Relaxed crystal structures

Ca6HfO8 (Fm-3m), relaxed in r2SCAN0:
{"group": "Fm-3m", "cell": {"a": 9.501}, "sites": [["Ca", "24d", 0, 0.25, 0.25], ["Hf", "4a", 0, 0, 0], ["O", "8c", 0.25, 0.25, 0.25], ["O", "24e", 0.2199, 0, 0]]}

Ca23ZnHf4O32 (Amm2), relaxed in r2SCAN0:
{"group": "Amm2", "cell": {"a": 9.452, "b": 13.388, "c": 13.449}, "sites": [["Ca", "2a", 0, 0, 0], ["Ca", "2a", 0, 0, 0.4981], ["Ca", "2b", 0.5, 0, 0.0005], ["Ca", "4d", 0, 0.2491, 0.251], ["Ca", "4e", 0.5, 0.2466, 0.7482], ["Ca", "8f", 0.2493, 0.1254, 0.8746], ["Ca", "8f", 0.2498, 0.1242, 0.6233], ["Ca", "8f", 0.2502, 0.126, 0.1242], ["Ca", "8f", 0.2583, 0.1221, 0.3736], ["Zn", "2b", 0.5, 0, 0.526], ["Hf", "2a", 0, 0, 0.2499], ["Hf", "2a", 0, 0, 0.7492], ["Hf", "4e", 0.5, 0.2481, 0.4965], ["O", "4c", 0.2211, 0, 0.2483], ["O", "4c", 0.2206, 0, 0.7494], ["O", "4c", 0.2501, 0, 0.9997], ["O", "4c", 0.2635, 0, 0.5004], ["O", "4d", 0, 0.109, 0.3605], ["O", "4d", 0, 0.1092, 0.6382], ["O", "4d", 0, 0.1105, 0.1399], ["O", "4d", 0, 0.11, 0.8593], ["O", "4e", 0.5, 0.1305, 0.6045], ["O", "4e", 0.5, 0.1392, 0.8902], ["O", "4e", 0.5, 0.1437, 0.1092], ["O", "4e", 0.5, 0.1447, 0.3836], ["O", "8f", 0.2508, 0.2491, 0.7487], ["O", "8f", 0.2799, 0.2487, 0.4991]]}

Ca23Hf4GeO32 (Cm), relaxed in r2SCAN0:
{"group": "Cm", "cell": {"a": 13.493, "b": 13.447, "c": 9.51, "beta": 90.26}, "sites": [["Ca", "2a", 0, 0, 0], ["Ca", "2a", 0.0023, 0, 0.5011], ["Ca", "2a", 0.4961, 0, 0.0075], ["Ca", "4b", 0.1238, 0.378, 0.7569], ["Ca", "4b", 0.1261, 0.1246, 0.7515], ["Ca", "4b", 0.1271, 0.1236, 0.2494], ["Ca", "4b", 0.1316, 0.3734, 0.2421], ["Ca", "4b", 0.2427, 0.2494, 0.502], ["Ca", "4b", 0.2526, 0.2452, 0.9994], ["Ca", "4b", 0.3754, 0.3733, 0.7513], ["Ca", "4b", 0.3781, 0.1275, 0.2637], ["Ca", "4b", 0.3781, 0.3738, 0.25], ["Ca", "4b", 0.3803, 0.1225, 0.7409], ["Hf", "2a", 0.2503, 0, 0.5011], ["Hf", "2a", 0.7569, 0, 0.4984], ["Hf", "4b", 0.0007, 0.2506, 0.0013], ["Ge", "2a", 0.5289, 0, 0.4799], ["O", "2a", 0.0008, 0, 0.25], ["O", "2a", 0.2516, 0, 0.7207], ["O", "2a", 0.2535, 0, 0.2809], ["O", "2a", 0.5033, 0, 0.7771], ["O", "2a", 0.5117, 0, 0.2686], ["O", "2a", 0.75, 0, 0.7164], ["O", "2a", 0.7544, 0, 0.2794], ["O", "2a", 0.9993, 0, 0.751], ["O", "4b", 0.001, 0.2507, 0.7813], ["O", "4b", 0.0035, 0.25, 0.2217], ["O", "4b", 0.1101, 0.1393, 0.0008], ["O", "4b", 0.1117, 0.3591, 0.0022], ["O", "4b", 0.1345, 0.398, 0.4913], ["O", "4b", 0.1351, 0.1089, 0.5003], ["O", "4b", 0.2489, 0.2514, 0.7508], ["O", "4b", 0.2518, 0.2501, 0.2508], ["O", "4b", 0.3451, 0.1191, 0.5011], ["O", "4b", 0.3582, 0.3888, 0.5005], ["O", "4b", 0.3909, 0.359, 0.0007], ["O", "4b", 0.3919, 0.1402, 0.0065]]}

Ca23CrHf4O32 (P2/m), relaxed in r2SCAN0:
{"group": "P2/m", "cell": {"a": 9.46, "b": 9.442, "c": 9.53, "beta": 90.23}, "sites": [["Ca", "1a", 0, 0, 0], ["Ca", "1b", 0, 0.5, 0], ["Ca", "1c", 0, 0, 0.5], ["Ca", "1d", 0.5, 0, 0], ["Ca", "1e", 0.5, 0.5, 0], ["Ca", "1f", 0, 0.5, 0.5], ["Ca", "1g", 0.5, 0, 0.5], ["Ca", "4o", 0.0012, 0.2499, 0.2503], ["Ca", "4o", 0.2504, 0.2497, 0.0005], ["Ca", "4o", 0.2525, 0.2537, 0.5011], ["Ca", "4o", 0.4977, 0.2549, 0.7494], ["Cr", "1h", 0.5, 0.5, 0.5], ["Hf", "2m", 0.2503, 0, 0.7494], ["Hf", "2n", 0.2543, 0.5, 0.2495], ["O", "2i", 0, 0.25, 0], ["O", "2j", 0.5, 0.2493, 0], ["O", "2k", 0, 0.2525, 0.5], ["O", "2l", 0.5, 0.2659, 0.5], ["O", "2m", 0.0293, 0, 0.7489], ["O", "2m", 0.2501, 0, 0.9687], ["O", "2m", 0.2521, 0, 0.5299], ["O", "2m", 0.4705, 0, 0.7474], ["O", "2n", 0.0323, 0.5, 0.2541], ["O", "2n", 0.2482, 0.5, 0.031], ["O", "2n", 0.2677, 0.5, 0.4712], ["O", "2n", 0.472, 0.5, 0.2406], ["O", "4o", 0.249, 0.221, 0.75], ["O", "4o", 0.2511, 0.2795, 0.2511]]}

Ca23NiHf4O32 (Cmmm), relaxed in r2SCAN:
{"group": "Cmmm", "cell": {"a": 13.354, "b": 13.488, "c": 9.486}, "sites": [["Ca", "2a", 0, 0, 0], ["Ca", "2b", 0.5, 0, 0], ["Ca", "2c", 0.5, 0, 0.5], ["Ca", "4e", 0.25, 0.25, 0], ["Ca", "4f", 0.25, 0.25, 0.5], ["Ca", "16r", 0.1221, 0.1248, 0.2546], ["Ca", "16r", 0.1262, 0.3754, 0.2495], ["Ni", "2d", 0, 0, 0.5], ["Hf", "4h", 0.246, 0, 0.5], ["Hf", "4i", 0, 0.2499, 0], ["O", "4k", 0, 0, 0.2598], ["O", "4l", 0, 0.5, 0.2507], ["O", "8m", 0.25, 0.25, 0.2521], ["O", "8n", 0, 0.2514, 0.221], ["O", "8o", 0.2481, 0, 0.2798], ["O", "8p", 0.1096, 0.1392, 0], ["O", "8p", 0.1109, 0.3604, 0], ["O", "8q", 0.1317, 0.1074, 0.5], ["O", "8q", 0.1429, 0.39, 0.5]]}

Ca23Hf4GeO32 (Cm), relaxed in r2SCAN:
{"group": "Cm", "cell": {"a": 13.525, "b": 13.485, "c": 9.534, "beta": 90.23}, "sites": [["Ca", "2a", 0, 0, 0], ["Ca", "2a", 0.0023, 0, 0.501], ["Ca", "2a", 0.4962, 0, 0.0064], ["Ca", "4b", 0.124, 0.3776, 0.7563], ["Ca", "4b", 0.126, 0.1246, 0.7515], ["Ca", "4b", 0.1269, 0.1237, 0.2494], ["Ca", "4b", 0.1308, 0.3736, 0.2427], ["Ca", "4b", 0.2431, 0.2493, 0.5018], ["Ca", "4b", 0.2525, 0.2455, 0.9995], ["Ca", "4b", 0.3754, 0.3735, 0.7513], ["Ca", "4b", 0.378, 0.1271, 0.2628], ["Ca", "4b", 0.3777, 0.3739, 0.2499], ["Ca", "4b", 0.38, 0.1228, 0.7412], ["Hf", "2a", 0.2504, 0, 0.501], ["Hf", "2a", 0.7567, 0, 0.4988], ["Hf", "4b", 0.0007, 0.2505, 0.0011], ["Ge", "2a", 0.5274, 0, 0.4821], ["O", "2a", 0.0007, 0, 0.25], ["O", "2a", 0.2517, 0, 0.721], ["O", "2a", 0.2533, 0, 0.2805], ["O", "2a", 0.5033, 0, 0.7745], ["O", "2a", 0.5102, 0, 0.2649], ["O", "2a", 0.7502, 0, 0.7172], ["O", "2a", 0.7539, 0, 0.2793], ["O", "2a", 0.9994, 0, 0.7509], ["O", "4b", 0.001, 0.2506, 0.7808], ["O", "4b", 0.0032, 0.25, 0.2219], ["O", "4b", 0.1102, 0.1391, 0.0007], ["O", "4b", 0.1118, 0.3593, 0.0019], ["O", "4b", 0.1345, 0.3969, 0.4929], ["O", "4b", 0.1352, 0.1091, 0.5003], ["O", "4b", 0.2492, 0.2511, 0.7507], ["O", "4b", 0.2515, 0.2501, 0.2507], ["O", "4b", 0.3462, 0.1189, 0.5009], ["O", "4b", 0.3584, 0.3888, 0.5004], ["O", "4b", 0.3906, 0.3592, 0.0006], ["O", "4b", 0.3916, 0.1401, 0.0055]]}

Ca23Hf4SnO32 (Amm2), relaxed in r2SCAN0:
{"group": "Amm2", "cell": {"a": 9.521, "b": 13.455, "c": 13.527}, "sites": [["Ca", "2a", 0, 0, 0], ["Ca", "2a", 0, 0, 0.4978], ["Ca", "2b", 0.5, 0, 0.0016], ["Ca", "4d", 0, 0.2466, 0.2518], ["Ca", "4e", 0.5, 0.2497, 0.245], ["Ca", "8f", 0.2435, 0.1248, 0.6279], ["Ca", "8f", 0.2494, 0.1245, 0.1257], ["Ca", "8f", 0.2497, 0.1261, 0.8766], ["Ca", "8f", 0.2559, 0.1252, 0.3768], ["Hf", "2b", 0.5, 0, 0.2488], ["Hf", "2b", 0.5, 0, 0.7564], ["Hf", "4d", 0, 0.2497, 0.5006], ["Sn", "2b", 0.5, 0, 0.5157], ["O", "4c", 0.2416, 0, 0.5055], ["O", "4c", 0.2494, 0, 0.0001], ["O", "4c", 0.2801, 0, 0.2512], ["O", "4c", 0.2811, 0, 0.7521], ["O", "4d", 0, 0.1396, 0.1097], ["O", "4d", 0, 0.1403, 0.3914], ["O", "4d", 0, 0.1412, 0.6115], ["O", "4d", 0, 0.1409, 0.891], ["O", "4e", 0.5, 0.1071, 0.6403], ["O", "4e", 0.5, 0.1091, 0.1357], ["O", "4e", 0.5, 0.1105, 0.86], ["O", "4e", 0.5, 0.1174, 0.3466], ["O", "8f", 0.2198, 0.2495, 0.5015], ["O", "8f", 0.2491, 0.2497, 0.7505]]}

Ca23MgHf4O32 (Cmmm), relaxed in r2SCAN0:
{"group": "Cmmm", "cell": {"a": 13.339, "b": 13.444, "c": 9.466}, "sites": [["Ca", "2a", 0, 0, 0], ["Ca", "2b", 0.5, 0, 0], ["Ca", "2c", 0.5, 0, 0.5], ["Ca", "4e", 0.25, 0.25, 0], ["Ca", "4f", 0.25, 0.25, 0.5], ["Ca", "16r", 0.1229, 0.1249, 0.2534], ["Ca", "16r", 0.1259, 0.3754, 0.2498], ["Mg", "2d", 0, 0, 0.5], ["Hf", "4h", 0.2464, 0, 0.5], ["Hf", "4i", 0, 0.25, 0], ["O", "4k", 0, 0, 0.2616], ["O", "4l", 0, 0.5, 0.2506], ["O", "8m", 0.25, 0.25, 0.2517], ["O", "8n", 0, 0.251, 0.2204], ["O", "8o", 0.2487, 0, 0.28], ["O", "8p", 0.1094, 0.1393, 0], ["O", "8p", 0.1106, 0.3601, 0], ["O", "8q", 0.1326, 0.1069, 0.5], ["O", "8q", 0.1426, 0.39, 0.5]]}

Ca23MnHf4O32 (Cmmm), relaxed in r2SCAN0:
{"group": "Cmmm", "cell": {"a": 13.371, "b": 13.444, "c": 9.474}, "sites": [["Ca", "2a", 0, 0, 0], ["Ca", "2b", 0.5, 0, 0], ["Ca", "2c", 0.5, 0, 0.5], ["Ca", "4e", 0.25, 0.25, 0], ["Ca", "4f", 0.25, 0.25, 0.5], ["Ca", "16r", 0.1234, 0.1249, 0.2528], ["Ca", "16r", 0.1256, 0.3753, 0.2497], ["Mn", "2d", 0, 0, 0.5], ["Hf", "4h", 0.2477, 0, 0.5], ["Hf", "4i", 0, 0.2499, 0], ["O", "4k", 0, 0, 0.2569], ["O", "4l", 0, 0.5, 0.2504], ["O", "8m", 0.25, 0.25, 0.2512], ["O", "8n", 0, 0.2508, 0.2203], ["O", "8o", 0.2489, 0, 0.2801], ["O", "8p", 0.1096, 0.1396, 0], ["O", "8p", 0.1104, 0.36, 0], ["O", "8q", 0.1356, 0.1087, 0.5], ["O", "8q", 0.1418, 0.3902, 0.5]]}

Ca23CuHf4O32 (Cm), relaxed in r2SCAN0:
{"group": "Cm", "cell": {"a": 13.445, "b": 13.437, "c": 9.461, "beta": 90.18}, "sites": [["Ca", "2a", 0, 0, 0], ["Ca", "2a", 0.0002, 0, 0.5005], ["Ca", "2a", 0.4975, 0, 0.9994], ["Ca", "4b", 0.1209, 0.3757, 0.7529], ["Ca", "4b", 0.1233, 0.3721, 0.244], ["Ca", "4b", 0.1238, 0.1254, 0.2509], ["Ca", "4b", 0.124, 0.126, 0.7501], ["Ca", "4b", 0.2459, 0.2553, 0.5008], ["Ca", "4b", 0.2523, 0.2482, 0.9995], ["Ca", "4b", 0.3725, 0.1222, 0.2621], ["Ca", "4b", 0.3739, 0.1211, 0.7396], ["Ca", "4b", 0.3738, 0.3751, 0.2491], ["Ca", "4b", 0.3735, 0.3749, 0.7509], ["Cu", "2a", 0.5498, 0, 0.4765], ["Hf", "2a", 0.25, 0, 0.001], ["Hf", "2a", 0.7488, 0, 0.9998], ["Hf", "4b", 0.4936, 0.2498, 0.5001], ["O", "2a", 0.2483, 0, 0.2227], ["O", "2a", 0.2483, 0, 0.78], ["O", "2a", 0.501, 0, 0.7527], ["O", "2a", 0.5051, 0, 0.2727], ["O", "2a", 0.7482, 0, 0.2204], ["O", "2a", 0.7481, 0, 0.7794], ["O", "2a", 0.9994, 0, 0.25], ["O", "2a", 0.9992, 0, 0.7505], ["O", "4b", 0.1022, 0.3681, 0.4977], ["O", "4b", 0.108, 0.1438, 0.5003], ["O", "4b", 0.1384, 0.3903, 0.0005], ["O", "4b", 0.14, 0.1102, 0.0007], ["O", "4b", 0.248, 0.2507, 0.2503], ["O", "4b", 0.2477, 0.2513, 0.7502], ["O", "4b", 0.3589, 0.3905, 0.0001], ["O", "4b", 0.3604, 0.1087, 0.0032], ["O", "4b", 0.3785, 0.1509, 0.5004], ["O", "4b", 0.3891, 0.3631, 0.4999], ["O", "4b", 0.4977, 0.2492, 0.2798], ["O", "4b", 0.4982, 0.249, 0.7197]]}
